Relaxed structures: I4/mcm Mo5Si3(101) on P63/mmc Ru(0001)

1 cell of Mo5Si3(101) on 8 of Ru(0001), with [1-1-1] along [5-4-10]; the film is strained by −0.1% and −2.9% in the plane and +1.2% along its normal. The learned potential PET-MAD placed the film on the substrate, for up to three pairs of terminations. DFT then relaxed up to 6 Å on each side of the interface, with the rest of the substrate held and the rest of the film rigid, and the same atoms of each slab alone.

The interface (30 Mo, 48 Ru and 18 Si atoms), relaxed in r2SCAN+rVV10:
96
Lattice="-1.3496 7.0126 0 -6.7479 -2.3375 0 0 0 38.4" pbc="T T F"
Ru -6.747 -0.78 7.122
Ru -4.048 -0.78 7.122
Ru -5.397 1.557 7.122
Ru -2.698 1.557 7.122
Ru -6.747 3.895 7.122
Ru -4.048 3.895 7.122
Ru -1.349 3.895 7.122
Ru -2.698 6.232 7.122
Ru -5.398 -1.558 9.174
Ru -6.748 0.779 9.174
Ru -4.049 0.779 9.174
Ru -1.349 0.779 9.174
Ru -5.398 3.117 9.174
Ru -2.699 3.117 9.174
Ru -4.049 5.455 9.174
Ru -1.349 5.455 9.174
Ru -6.749 -0.78 11.325
Ru -4.049 -0.78 11.325
Ru -5.399 1.557 11.325
Ru -2.7 1.557 11.325
Ru -6.749 3.895 11.325
Ru -4.049 3.895 11.325
Ru -1.35 3.895 11.325
Ru -2.7 6.232 11.325
Ru -4.059 0.784 13.448
Ru -1.347 0.779 13.442
Ru -5.403 3.111 13.442
Ru -1.36 5.447 13.448
Ru -4.057 5.453 13.443
Ru -5.41 -1.557 13.452
Ru -6.754 0.774 13.469
Ru -2.7 3.123 13.457
Ru -2.677 1.555 15.542
Ru -6.753 3.871 15.544
Ru -2.717 6.234 15.538
Ru -4.06 -0.781 15.558
Ru -6.765 -0.75 15.609
Ru -5.42 1.535 15.586
Ru -4.06 3.91 15.551
Ru -1.318 3.894 15.601
Ru -5.399 -1.611 17.64
Ru -4.024 0.799 17.65
Ru -1.39 0.76 17.642
Ru -5.416 3.117 17.612
Ru -2.71 3.128 17.636
Ru -4.058 5.505 17.681
Ru -1.358 5.486 17.658
Ru -6.738 0.775 18.223
Si -6.747 -1.318 19.662
Mo -4.135 4.043 19.742
Si -1.675 4.147 19.715
Mo -4.309 -0.693 19.807
Si -4.97 1.724 19.786
Mo -2.445 1.715 19.926
Mo -6.676 3.589 19.99
Mo -2.869 6.275 20.637
Mo -6.704 0.729 21.358
Si -4.802 5.107 21.939
Mo -3.894 0.562 21.996
Mo -2.918 3.438 22.099
Si -1.139 5.174 22.085
Mo -5.931 -1.691 22.233
Si -1.512 1.388 22.453
Mo -5.46 2.854 22.817
Mo -3.002 6.132 23.605
Si -5.638 0.523 23.9
Mo -1.176 3.638 24.229
Mo -3.3 1.462 24.28
Si -7.321 3.785 24.298
Mo -4.154 -1.409 24.424
Si -3.658 3.961 24.682
Mo -0.455 1.223 25.072
Mo -5.588 2.648 25.756
Si -2.387 -0.086 26.145
Mo -1.895 5.306 26.399
Mo -2.745 2.415 26.514
Si -6.789 4.763 26.494
Mo -4.82 0.24 26.627
Si -7.14 1.014 26.877
Mo -4.366 4.742 27.292
Mo -0.561 1.032 27.925
Si -4.559 2.424 28.351
Mo -6.881 3.204 28.534
Si -4.875 -1.276 28.685
Mo -2.178 3.36 28.755
Mo -3.044 0.489 28.853
Si -2.578 5.856 28.978
Mo -6.112 0.769 29.506
Mo -4.543 4.556 30.148
Mo -7.555 4.819 30.565
Si -1.226 1.922 30.738
Mo -3.71 2.031 30.875
Mo -1.746 4.44 30.95
Si -4.471 -0.383 31.1
Si -6.115 2.801 31.123
Mo -1.963 -0.422 31.329

The strained slab of I4/mcm Mo5Si3(101) alone (30 Mo and 18 Si atoms), relaxed in r2SCAN+rVV10:
48
Lattice="-1.3496 7.0126 0 -6.7479 -2.3375 0 0 0 25.6" pbc="T T F"
Mo -4.098 4.37 6.841
Si -6.68 -1.225 7.026
Si -1.595 4.248 7.087
Mo -4.282 -0.514 7.185
Mo -2.33 1.806 7.382
Si -4.814 2.018 7.427
Mo -6.606 3.758 7.606
Mo -2.835 6.336 8.031
Mo -6.651 0.814 8.715
Si -4.832 5.071 9.161
Mo -3.865 0.534 9.392
Mo -3.021 3.429 9.377
Si -1.17 5.16 9.502
Mo -5.917 -1.65 9.637
Si -1.496 1.457 9.857
Mo -5.437 2.859 10.257
Mo -3.005 6.146 10.971
Si -5.645 0.517 11.285
Mo -1.194 3.632 11.594
Mo -3.303 1.461 11.675
Si -7.322 3.799 11.689
Mo -4.124 -1.403 11.82
Si -3.654 3.961 12.068
Mo -0.451 1.223 12.457
Mo -5.584 2.648 13.141
Si -2.383 -0.086 13.531
Mo -1.891 5.306 13.784
Mo -2.741 2.415 13.9
Si -6.784 4.763 13.879
Mo -4.816 0.24 14.012
Si -7.136 1.014 14.263
Mo -4.362 4.742 14.677
Mo -0.557 1.032 15.31
Si -4.555 2.424 15.736
Mo -6.877 3.204 15.919
Si -4.871 -1.276 16.071
Mo -2.174 3.36 16.141
Mo -3.039 0.489 16.238
Si -2.573 5.856 16.363
Mo -6.107 0.769 16.892
Mo -4.538 4.556 17.533
Mo -7.551 4.819 17.951
Si -1.221 1.922 18.124
Mo -3.706 2.031 18.261
Mo -1.742 4.44 18.335
Si -4.467 -0.383 18.486
Si -6.11 2.801 18.509
Mo -1.959 -0.422 18.715

The interface (30 Mo, 48 Ru and 18 Si atoms), relaxed in r2SCAN+rVV10:
96
Lattice="-1.3496 7.0126 0 -6.7479 -2.3375 0 0 0 38.4" pbc="T T F"
Ru -6.747 -0.78 6.896
Ru -4.048 -0.78 6.896
Ru -5.397 1.557 6.896
Ru -2.698 1.557 6.896
Ru -6.747 3.895 6.896
Ru -4.048 3.895 6.896
Ru -1.349 3.895 6.896
Ru -2.698 6.232 6.896
Ru -5.398 -1.558 8.949
Ru -6.748 0.779 8.949
Ru -4.049 0.779 8.949
Ru -1.349 0.779 8.949
Ru -5.398 3.117 8.949
Ru -2.699 3.117 8.949
Ru -4.049 5.455 8.949
Ru -1.349 5.455 8.949
Ru -6.749 -0.78 11.1
Ru -4.049 -0.78 11.1
Ru -5.399 1.557 11.1
Ru -2.7 1.557 11.1
Ru -6.749 3.895 11.1
Ru -4.049 3.895 11.1
Ru -1.35 3.895 11.1
Ru -2.7 6.232 11.1
Ru -5.407 -1.562 13.236
Ru -6.745 0.778 13.21
Ru -4.053 0.788 13.239
Ru -1.357 0.782 13.219
Ru -5.398 3.119 13.231
Ru -2.709 3.126 13.229
Ru -4.053 5.448 13.214
Ru -1.351 5.464 13.225
Ru -6.771 -0.792 15.329
Ru -4.038 -0.813 15.327
Ru -2.688 1.573 15.35
Ru -1.323 3.901 15.313
Ru -2.717 6.252 15.316
Ru -5.411 1.591 15.365
Ru -6.713 3.899 15.371
Ru -4.083 3.888 15.373
Ru -6.757 0.738 17.395
Ru -4.04 0.74 17.379
Ru -2.674 3.185 17.419
Ru -4.006 5.475 17.432
Ru -1.379 5.486 17.37
Ru -5.423 -1.511 17.455
Ru -1.323 0.768 17.499
Ru -5.374 3.149 18.034
Si -5.374 1.039 19.387
Si -7.264 4.181 19.409
Mo -2.948 1.727 19.462
Mo -0.988 4.105 19.604
Si -3.453 4.319 19.638
Mo -3.946 -1.044 19.69
Mo -6.984 -0.756 20.213
Mo -5.334 3.105 20.984
Si -2.131 0.309 21.343
Mo -2.533 2.83 21.673
Si -6.598 5.144 21.692
Mo -1.658 5.716 21.652
Mo -4.572 0.627 21.866
Si -6.886 1.401 22.116
Mo -4.136 5.165 22.437
Mo -0.325 1.422 23.199
Si -4.315 2.823 23.541
Mo -6.613 3.595 23.818
Si -4.644 -0.932 23.914
Mo -1.977 3.76 23.902
Mo -2.799 0.871 24.018
Si -2.32 6.257 24.298
Mo -5.864 1.171 24.674
Mo -4.249 4.934 25.358
Si -1.048 2.2 25.747
Mo -5.954 -1.759 26.001
Si -4.108 0.026 26.119
Mo -1.408 4.7 26.119
Mo -3.484 2.517 26.239
Si -5.811 3.294 26.455
Mo -1.684 0.024 26.878
Mo -5.97 0.99 27.545
Si -3.221 4.728 27.935
Mo -5.552 5.487 28.178
Si -3.545 0.988 28.316
Mo -7.587 3.346 28.338
Mo -1.744 2.779 28.443
Si -6.641 -1.177 28.627
Mo -4.798 3.078 29.07
Mo -1.804 -0.213 29.729
Si -6.821 1.814 30.216
Mo -4.918 0.191 30.255
Mo -2.51 4.293 30.511
Mo -7.07 4.376 30.576
Si -2.971 1.8 30.704
Mo -0.52 1.84 31.026
Si -4.779 5.302 30.956
Mo -4.967 2.893 31.533

The strained slab of I4/mcm Mo5Si3(101) alone (30 Mo and 18 Si atoms), relaxed in r2SCAN+rVV10:
48
Lattice="-1.3496 7.0126 0 -6.7479 -2.3375 0 0 0 25.6" pbc="T T F"
Si -5.376 1.119 6.578
Si -7.2 4.249 6.816
Mo -2.99 1.809 6.882
Mo -0.982 4.111 6.997
Mo -3.996 -0.902 7.233
Si -3.473 4.464 7.185
Mo -6.878 -0.604 7.72
Mo -5.358 3.107 8.319
Si -2.104 0.363 8.662
Mo -2.55 2.844 9.013
Mo -1.677 5.728 9.004
Si -6.605 5.119 9.107
Mo -4.581 0.646 9.233
Si -6.896 1.443 9.498
Mo -4.134 5.204 9.797
Mo -0.321 1.459 10.576
Si -4.313 2.858 10.908
Mo -6.603 3.608 11.196
Si -4.642 -0.9 11.296
Mo -1.978 3.788 11.293
Mo -2.808 0.901 11.38
Si -2.317 6.294 11.683
Mo -5.865 1.195 12.056
Mo -4.25 4.958 12.74
Si -1.05 2.224 13.13
Mo -5.956 -1.735 13.383
Si -4.109 0.05 13.501
Mo -1.41 4.725 13.502
Mo -3.485 2.541 13.622
Si -5.812 3.319 13.837
Mo -1.685 0.048 14.261
Mo -5.971 1.014 14.927
Si -3.222 4.752 15.317
Mo -5.553 5.511 15.56
Si -3.546 1.013 15.698
Mo -7.588 3.371 15.72
Mo -1.745 2.804 15.825
Si -6.642 -1.153 16.009
Mo -4.8 3.102 16.453
Mo -1.805 -0.189 17.111
Mo -4.92 0.215 17.637
Si -6.822 1.838 17.598
Mo -2.511 4.317 17.893
Mo -7.071 4.4 17.958
Si -2.973 1.824 18.086
Si -4.78 5.326 18.338
Mo -0.521 1.865 18.409
Mo -4.968 2.917 18.915

The interface (30 Mo, 48 Ru and 18 Si atoms), relaxed in r2SCAN+rVV10:
96
Lattice="-1.3496 7.0126 0 -6.7479 -2.3375 0 0 0 38.4" pbc="T T F"
Ru -6.747 -0.78 6.998
Ru -4.048 -0.78 6.998
Ru -5.397 1.557 6.998
Ru -2.698 1.557 6.998
Ru -6.747 3.895 6.998
Ru -4.048 3.895 6.998
Ru -1.349 3.895 6.998
Ru -2.698 6.232 6.998
Ru -5.398 -1.558 9.051
Ru -6.748 0.779 9.051
Ru -4.049 0.779 9.051
Ru -1.349 0.779 9.051
Ru -5.398 3.117 9.051
Ru -2.699 3.117 9.051
Ru -4.049 5.455 9.051
Ru -1.349 5.455 9.051
Ru -6.749 -0.78 11.202
Ru -4.049 -0.78 11.202
Ru -5.399 1.557 11.202
Ru -2.7 1.557 11.202
Ru -6.749 3.895 11.202
Ru -4.049 3.895 11.202
Ru -1.35 3.895 11.202
Ru -2.7 6.232 11.202
Ru -5.417 -1.571 13.319
Ru -4.068 0.791 13.299
Ru -1.345 0.788 13.33
Ru -5.409 3.122 13.338
Ru -2.686 3.121 13.322
Ru -1.336 5.434 13.327
Ru -4.053 5.461 13.327
Ru -6.76 0.772 13.357
Ru -4.105 -0.764 15.365
Ru -2.716 1.552 15.41
Ru -4.034 3.89 15.418
Ru -2.631 6.24 15.4
Ru -6.741 -0.77 15.487
Ru -5.42 1.553 15.459
Ru -6.773 3.872 15.52
Ru -1.308 3.915 15.518
Ru -4.048 5.597 17.325
Ru -3.998 0.734 17.509
Ru -1.413 0.753 17.516
Ru -5.433 3.053 17.546
Ru -2.613 3.056 17.483
Ru -5.28 -1.621 17.58
Ru -6.729 0.755 17.976
Ru -1.351 5.422 18.035
Mo -3.891 4.463 19.328
Si -4.108 2.018 19.532
Mo -6.847 -1.434 19.635
Mo -1.752 3.124 20.007
Si -4.486 -1.372 20.119
Mo -6.339 3.07 20.101
Mo -2.595 0.255 20.336
Si -2.046 5.675 20.628
Mo -5.679 0.666 21.002
Mo -4.059 4.414 21.869
Si -0.883 1.638 22.044
Mo -7.094 4.726 22.334
Si -3.938 -0.499 22.418
Mo -1.223 4.101 22.382
Mo -3.308 1.971 22.562
Si -5.655 2.713 22.775
Mo -2.838 6.496 23.188
Mo -5.795 0.418 23.928
Si -2.998 4.163 24.285
Mo -5.322 4.944 24.544
Si -3.374 0.42 24.632
Mo -7.423 2.759 24.63
Mo -1.53 2.206 24.752
Si -6.433 -1.751 25.005
Mo -4.58 2.524 25.394
Mo -2.965 6.287 26.078
Si -6.512 1.215 26.467
Mo -4.679 -0.415 26.72
Si -2.825 1.386 26.819
Mo -6.876 3.711 26.829
Mo -2.198 3.874 26.953
Si -4.516 4.636 27.176
Mo -0.401 1.361 27.604
Mo -4.696 2.316 28.274
Si -1.939 6.065 28.686
Mo -2.9 -0.164 28.857
Si -2.257 2.365 29.01
Mo -6.27 4.661 29.044
Mo -7.181 1.788 29.135
Si -5.362 0.147 29.408
Mo -3.504 4.396 29.826
Mo -0.562 1.148 30.4
Mo -3.519 1.405 30.896
Si -5.376 3.069 30.944
Mo -4.464 -1.365 31.197
Mo -7.837 3.346 31.155
Si -1.709 3.245 31.308
Si -2.118 -0.596 31.445

The strained slab of I4/mcm Mo5Si3(101) alone (30 Mo and 18 Si atoms), relaxed in r2SCAN+rVV10:
48
Lattice="-1.3496 7.0126 0 -6.7479 -2.3375 0 0 0 25.6" pbc="T T F"
Mo -3.867 4.498 6.667
Mo -0.246 0.931 7.166
Si -4.021 2.092 7.222
Si -4.521 -1.411 7.471
Mo -1.725 3.078 7.603
Mo -6.295 3.045 7.773
Si -1.995 5.606 7.889
Mo -2.537 0.204 7.957
Mo -5.632 0.632 8.483
Mo -4.005 4.366 9.14
Si -0.834 1.612 9.559
Mo -7.092 4.668 9.785
Si -3.926 -0.563 9.901
Mo -1.23 4.094 9.858
Mo -3.279 1.946 10.057
Si -5.612 2.706 10.285
Mo -2.829 6.455 10.665
Mo -5.777 0.401 11.401
Si -3 4.13 11.734
Mo -5.316 4.914 12
Si -3.356 0.392 12.111
Mo -7.405 2.731 12.109
Mo -1.512 2.179 12.232
Si -6.415 -1.778 12.484
Mo -4.562 2.496 12.873
Mo -2.947 6.259 13.557
Si -6.494 1.187 13.947
Mo -4.66 -0.443 14.199
Si -2.807 1.358 14.299
Mo -6.857 3.683 14.309
Mo -2.18 3.846 14.432
Si -4.497 4.608 14.656
Mo -0.383 1.333 15.083
Mo -4.678 2.288 15.754
Si -1.921 6.037 16.165
Mo -2.881 -0.192 16.336
Si -2.239 2.337 16.49
Mo -6.252 4.634 16.523
Mo -7.162 1.76 16.615
Si -5.344 0.119 16.888
Mo -3.486 4.368 17.305
Mo -0.544 1.121 17.879
Mo -3.501 1.377 18.376
Si -5.357 3.041 18.423
Mo -7.819 3.318 18.634
Mo -4.446 -1.393 18.676
Si -1.691 3.217 18.787
Si -2.1 -0.624 18.924
